Relaxed surfaces of O6Ti2C3Nb2Mg5 (P-3m1)

Miller indices refer to the conventional cell with roughly a = 3.0 Å, c = 44.8 Å. A slab's termination, or an adsorbate's site, needn't be the most stable one. Unless it was free, the lattice is the bulk crystal's, which may come from another functional.

A (0001) slab (12 C, 20 Mg, 8 Nb, 24 O and 8 Ti atoms), relaxed in r2SCAN:
72
Lattice="3.0451 0 0 0 5.2743 0 0 0 59.6413" pbc="T T F"
O 0 0.079 7.686
Ti 1.523 4.482 8.673
Ti 0 1.68 8.779
C 1.523 0.879 9.912
C 0 3.513 9.856
Nb 1.523 2.655 11.243
Nb 0 5.25 11.24
C 0 1.761 12.578
C 1.523 4.388 12.589
Nb 1.523 0.881 13.932
Nb 0 3.518 13.954
C 0 0.001 15.292
C 1.523 2.637 15.289
Ti 0 1.751 16.387
Ti 1.523 4.397 16.386
O 1.523 0.886 17.813
O 0 3.523 17.815
Mg 0 0.005 18.987
Mg 1.523 2.643 18.986
O 0 1.763 20.192
O 1.523 4.401 20.192
Mg 1.523 0.884 21.395
Mg 0 3.521 21.395
O 0 0.004 22.599
O 1.523 2.641 22.599
Mg 0 1.762 23.803
Mg 1.523 4.399 23.803
O 1.523 0.882 25.006
O 0 3.519 25.006
Mg 0 0.002 26.21
Mg 1.523 2.639 26.21
O 0 1.76 27.413
O 1.523 4.397 27.413
Mg 1.523 0.88 28.617
Mg 0 3.517 28.617
O 0 0 29.821
O 1.523 2.637 29.821
Mg 0 1.757 31.024
Mg 1.523 4.394 31.024
O 1.523 0.877 32.228
O 0 3.515 32.228
Mg 1.523 2.635 33.431
Mg 0 5.272 33.431
O 0 1.755 34.635
O 1.523 4.392 34.635
Mg 1.523 0.875 35.839
Mg 0 3.513 35.839
O 1.523 2.633 37.042
O 0 5.27 37.042
Mg 0 1.753 38.246
Mg 1.523 4.391 38.246
O 1.523 0.874 39.45
O 0 3.511 39.449
Mg 1.523 2.632 40.654
Mg 0 5.268 40.655
O 0 1.752 41.828
O 1.523 4.389 41.827
Ti 1.523 0.886 43.254
Ti 0 3.515 43.256
C 1.523 2.636 44.349
C 0 0 44.352
Nb 0 1.756 45.709
Nb 1.523 4.394 45.687
C 1.523 0.876 47.063
C 0 3.524 47.052
Nb 1.523 2.661 48.401
Nb 0 5.257 48.398
C 0 1.759 49.729
C 1.523 4.399 49.785
Ti 1.523 0.957 50.862
Ti 0 3.429 50.969
O 1.523 2.558 51.955
